Relaxed point defects in Cu3PS4 (Pmn21)

Each is one defect in a periodic cell, named by the atoms that it adds and removes. Nearby atoms may have rearranged, and its site needn't be the most stable one. Unless it was free, the lattice is the bulk crystal's, which may come from another functional.

Cu in place of one S atom (Cu25P8S31, charge -2, atomic moments summing to 0.8 μB), relaxed in r2SCAN:
64
Lattice="7.2216 6.2901 -6.0388 7.2216 -6.2901 -6.0388 -7.2216 6.2901 -6.0388" pbc="T T T"
P 7.124 5.281 -15.151
S 5.45 4.103 -14.469
S 8.856 4.171 -14.484
S 3.632 7.361 -14.188
Cu 7.245 1.012 -12.285
Cu 5.414 4.201 -12.222
Cu 8.977 4.214 -12.247
Cu 1.915 10.504 -12.2
P 3.636 1.061 -12.112
P 10.849 1.105 -12.067
Cu 0.009 7.218 -12.075
P 3.61 7.377 -12.115
Cu 1.797 4.186 -11.995
S 1.911 1.998 -11.372
S 5.353 2.046 -11.423
S 9.132 2.076 -11.388
S 3.63 5.427 -11.387
S 1.91 8.353 -11.439
S 11.053 -0.798 -11.295
S 7.206 5.207 -11.217
S 0.043 11.289 -11.238
S -0.043 5.16 -11.139
Cu 1.936 1.673 -9.23
Cu 5.541 1.988 -9.173
Cu 4.08 5.645 -9.239
Cu -1.903 8.296 -9.197
Cu 1.717 8.348 -9.201
P 7.14 -1.111 -9.105
Cu 3.541 -0.996 -9.093
Cu 9.008 1.993 -9.136
Cu -1.863 2.146 -9.113
P 7.209 5.177 -9.119
Cu 10.752 -1.077 -9.027
P -0.114 5.182 -9.023
S -2.032 4.395 -8.536
S -0.091 7.217 -8.502
S 5.514 4.148 -8.436
S 8.896 4.188 -8.424
S 5.437 -2.106 -8.291
S 7.244 0.819 -8.273
S 8.832 -2.076 -8.244
S 3.722 1.083 -8.15
S 0.106 1.77 -8.096
S 3.498 7.413 -8.116
S -3.702 7.462 -8.129
Cu 0.59 3.792 -7.459
Cu -1.804 4.218 -6.279
Cu 5.459 4.14 -6.2
Cu 7.197 -5.476 -6.053
Cu 5.375 -2.089 -6.053
P 3.633 1.042 -6.073
Cu -0.012 1.011 -6.012
S 0.183 5.128 -5.744
Cu 2.147 4.175 -5.512
S 3.557 -0.886 -5.396
S 5.317 2.034 -5.385
S 5.339 -4.24 -5.319
S -1.976 2.125 -5.32
S -3.54 5.42 -5.339
S 1.982 2.011 -5.247
Cu 3.373 -0.813 -3.164
Cu -1.886 2.045 -3.064
Cu 1.668 2.097 -3.001
S -0.075 0.807 -2.302

Cu in place of one P atom (Cu25P7S32, charge -4), loosely relaxed in r2SCAN:
64
Lattice="7.2216 6.2901 -6.0388 7.2216 -6.2901 -6.0388 -7.2216 6.2901 -6.0388" pbc="T T T"
P 7.219 5.221 -15.078
S 5.483 4.271 -14.391
S 8.958 4.275 -14.389
S 3.58 7.376 -14.164
Cu 1.76 4.239 -12.261
Cu 7.218 1.041 -12.17
P 3.581 1.098 -12.106
P 10.858 1.099 -12.107
Cu 5.354 4.247 -12.132
Cu 9.087 4.248 -12.131
P 3.595 7.361 -12.09
Cu 1.832 10.52 -12.134
S 1.891 2.108 -11.409
S 5.27 2.085 -11.367
S 9.17 2.085 -11.368
S 3.565 5.436 -11.364
S 1.898 8.357 -11.392
S 0 5.12 -11.293
S 7.221 5.139 -11.15
S -0.001 11.449 -11.141
P 7.22 -1.097 -9.174
Cu 3.607 -0.939 -9.122
Cu 10.835 -0.94 -9.121
Cu -1.819 2.073 -9.122
Cu 1.813 2.071 -9.123
Cu 5.414 2.072 -9.111
Cu 9.026 2.075 -9.113
P 7.221 5.16 -9.058
Cu -3.573 5.302 -9.087
Cu 3.572 5.306 -9.087
Cu -1.779 8.402 -9.125
Cu 1.773 8.409 -9.122
Cu 0.002 5.24 -9.048
S 5.51 -2.101 -8.468
S 8.931 -2.103 -8.467
S 7.221 0.85 -8.429
S -0.003 0.895 -8.392
S 5.506 4.23 -8.373
S 8.938 4.231 -8.372
S -1.847 4.138 -8.337
S 1.849 4.136 -8.336
S -0.001 7.351 -8.332
S 3.636 1.086 -8.124
S -3.607 7.403 -8.14
S 3.604 7.405 -8.142
Cu 5.46 -2.052 -6.22
Cu 7.223 0.84 -6.16
Cu 7.221 -5.339 -6.058
Cu -0.002 0.926 -6.114
P 3.623 1.069 -6.051
Cu -1.861 4.179 -6.137
Cu 1.859 4.18 -6.136
Cu 5.387 4.231 -6.097
S 5.329 -4.182 -5.37
S 5.32 2.067 -5.355
S 3.656 -0.857 -5.326
S -1.908 2.033 -5.339
S 1.906 2.032 -5.341
S -3.603 5.453 -5.331
S 3.602 5.456 -5.331
S -0.002 5.193 -5.195
Cu -1.783 2 -3.089
Cu 1.783 1.997 -3.09
S -0.001 0.815 -2.3

Cu in place of one P atom (Cu25P7S32, charge -3, atomic moments summing to 0.9 μB), loosely relaxed in r2SCAN:
64
Lattice="7.2216 6.2901 -6.0388 7.2216 -6.2901 -6.0388 -7.2216 6.2901 -6.0388" pbc="T T T"
P 7.22 5.216 -15.081
S 5.495 4.263 -14.398
S 8.95 4.274 -14.395
S 3.573 7.374 -14.157
Cu 1.778 4.235 -12.256
Cu 7.22 1.038 -12.152
P 3.589 1.103 -12.103
P 10.851 1.101 -12.104
Cu 5.355 4.25 -12.133
Cu 9.086 4.251 -12.132
P 3.59 7.366 -12.083
Cu 1.836 10.53 -12.134
S 1.896 2.102 -11.406
S 5.278 2.089 -11.37
S 9.165 2.089 -11.371
S 3.565 5.436 -11.356
S 1.891 8.364 -11.401
S -0.004 5.137 -11.332
S 7.22 5.143 -11.153
S 0 11.451 -11.135
P 7.22 -1.105 -9.165
Cu 3.616 -0.938 -9.115
Cu 10.829 -0.944 -9.113
Cu -1.829 2.05 -9.119
Cu 1.819 2.061 -9.117
Cu 5.418 2.075 -9.113
Cu 9.022 2.076 -9.115
P 7.221 5.178 -9.066
Cu -3.545 5.279 -9.067
Cu -0.008 5.259 -9.099
Cu 3.543 5.282 -9.064
Cu -1.769 8.381 -9.132
Cu 1.775 8.397 -9.132
S 5.513 -2.108 -8.468
S 8.928 -2.109 -8.467
S 7.221 0.843 -8.435
S -0.003 0.883 -8.387
S 5.499 4.235 -8.373
S 8.943 4.234 -8.373
S -1.787 4.113 -8.328
S 1.775 4.128 -8.331
S 0.011 7.347 -8.318
S 3.639 1.092 -8.12
S -3.591 7.406 -8.142
S 3.588 7.408 -8.143
Cu 5.44 -2.061 -6.218
Cu 7.223 0.864 -6.167
Cu 7.221 -5.342 -6.059
Cu -0.001 0.931 -6.109
Cu -1.85 4.198 -6.129
Cu 1.845 4.201 -6.131
Cu 5.385 4.24 -6.096
P 3.63 1.075 -6.045
S 5.322 -4.192 -5.367
S 5.33 2.073 -5.362
S 3.656 -0.855 -5.319
S -1.912 2.04 -5.347
S 1.911 2.042 -5.35
S -3.602 5.459 -5.33
S 3.6 5.458 -5.329
S -0.002 5.195 -5.192
Cu -1.797 1.99 -3.096
Cu 1.795 1.99 -3.099
S -0.001 0.827 -2.303

P in place of one Cu atom (Cu23P9S32, charge +2), loosely relaxed in r2SCAN:
64
Lattice="7.2216 6.2901 -6.0388 7.2216 -6.2901 -6.0388 -7.2216 6.2901 -6.0388" pbc="T T T"
P 7.221 5.256 -15.044
S 5.527 4.228 -14.466
S 8.916 4.229 -14.463
S 3.582 7.413 -14.17
Cu 7.218 0.846 -12.153
Cu 1.819 4.203 -12.162
Cu 5.378 4.269 -12.174
Cu 9.062 4.271 -12.172
Cu 1.838 10.585 -12.185
P 3.803 1.058 -12.125
P 10.642 1.072 -12.115
P 3.592 7.398 -12.096
P 0.023 1.112 -12.016
S 2.155 2.081 -11.373
S 5.455 2.079 -11.424
S 8.975 2.081 -11.426
S 3.584 5.452 -11.39
S 1.884 8.401 -11.418
S 0.007 11.607 -11.314
S -0.001 5.123 -11.178
S 7.22 5.185 -11.153
Cu -1.753 8.339 -9.174
Cu 1.752 8.341 -9.168
P 7.219 -1.122 -9.079
Cu 3.622 -0.939 -9.104
Cu 10.823 -0.94 -9.108
Cu -1.828 2.032 -9.135
Cu 1.802 2.023 -9.148
Cu 5.464 2.029 -9.147
Cu 8.974 2.03 -9.148
P 7.222 5.091 -9.087
P -0.001 5.157 -9.095
Cu 3.584 5.352 -9.125
S 5.51 -2.101 -8.38
S 8.932 -2.096 -8.377
S -0.011 0.904 -8.362
S -1.717 4.191 -8.393
S 1.711 4.184 -8.393
S 5.495 4.195 -8.405
S 8.95 4.194 -8.404
S -0.002 7.09 -8.378
S 7.22 0.808 -8.343
S -3.555 7.413 -8.153
S 3.627 1.13 -8.139
S 3.552 7.413 -8.146
Cu 5.399 -2.082 -6.126
Cu 7.217 0.928 -6.069
Cu -0.005 0.979 -6.07
P 3.622 1.115 -6.062
Cu -1.81 4.192 -6.133
Cu 1.811 4.193 -6.131
Cu 5.387 4.306 -6.147
S 3.634 -0.83 -5.357
S 5.334 2.119 -5.384
S 5.047 -4.19 -5.32
S -1.912 2.061 -5.324
S 1.904 2.06 -5.327
S -3.552 5.431 -5.34
S 3.55 5.437 -5.343
S -0.001 5.1 -5.114
Cu 3.634 -0.937 -3.093
Cu -1.786 2.013 -3.045
Cu 1.779 2.02 -3.047
S 0.002 0.836 -2.204

P in place of one Cu atom (Cu23P9S32, charge +1, atomic moments summing to 0.7 μB), loosely relaxed in r2SCAN:
64
Lattice="7.2216 6.2901 -6.0388 7.2216 -6.2901 -6.0388 -7.2216 6.2901 -6.0388" pbc="T T T"
S 7.224 5.458 -17.265
P 7.22 5.255 -15.018
S 5.523 4.21 -14.469
S 8.917 4.209 -14.465
S 3.57 7.401 -14.183
Cu 7.22 0.839 -12.167
Cu 1.82 4.203 -12.174
Cu 5.359 4.249 -12.191
Cu 9.081 4.251 -12.188
Cu 1.771 10.626 -12.215
P 3.809 1.053 -12.13
P 10.633 1.058 -12.128
P 3.578 7.404 -12.11
P 0.012 1.308 -11.544
S 5.469 2.068 -11.436
S 8.97 2.068 -11.436
S 3.578 5.463 -11.39
S 1.867 8.425 -11.439
S 2.213 2.106 -11.324
S -0.002 5.125 -11.198
S 7.219 5.13 -11.219
Cu 5.476 2.033 -9.154
Cu 8.961 2.037 -9.153
Cu -1.746 8.332 -9.187
Cu 1.741 8.333 -9.186
P 7.219 -1.148 -9.079
Cu 3.625 -0.954 -9.121
Cu 10.816 -0.956 -9.122
Cu -1.795 2.006 -9.095
Cu 1.78 2.018 -9.091
P -0.004 5.149 -9.114
P 7.219 5.187 -9.14
Cu 3.597 5.341 -9.118
S 5.502 -2.128 -8.393
S 8.936 -2.128 -8.391
S 7.219 0.786 -8.358
S -1.708 4.18 -8.4
S 1.703 4.188 -8.397
S 5.514 4.203 -8.439
S 8.925 4.205 -8.438
S -0.003 7.078 -8.39
S -0.003 0.871 -8.251
S -3.545 7.406 -8.156
S 3.539 7.406 -8.155
S 3.641 1.115 -8.146
Cu 5.45 4.339 -6.177
Cu 5.398 -2.087 -6.137
Cu 7.219 0.933 -6.086
P 3.638 1.114 -6.073
Cu -1.814 4.194 -6.14
Cu 1.813 4.196 -6.137
Cu -0.003 0.954 -5.986
S 3.641 -0.826 -5.352
S 5.35 2.136 -5.401
S -3.569 5.419 -5.362
S 3.569 5.422 -5.362
S 5.007 -4.183 -5.288
S -1.937 2.065 -5.346
S 1.931 2.065 -5.349
S -0.001 5.091 -5.117
Cu 3.624 -0.949 -3.078
Cu -1.806 1.988 -3.075
Cu 1.799 1.991 -3.077
S -0.002 0.8 -2.376
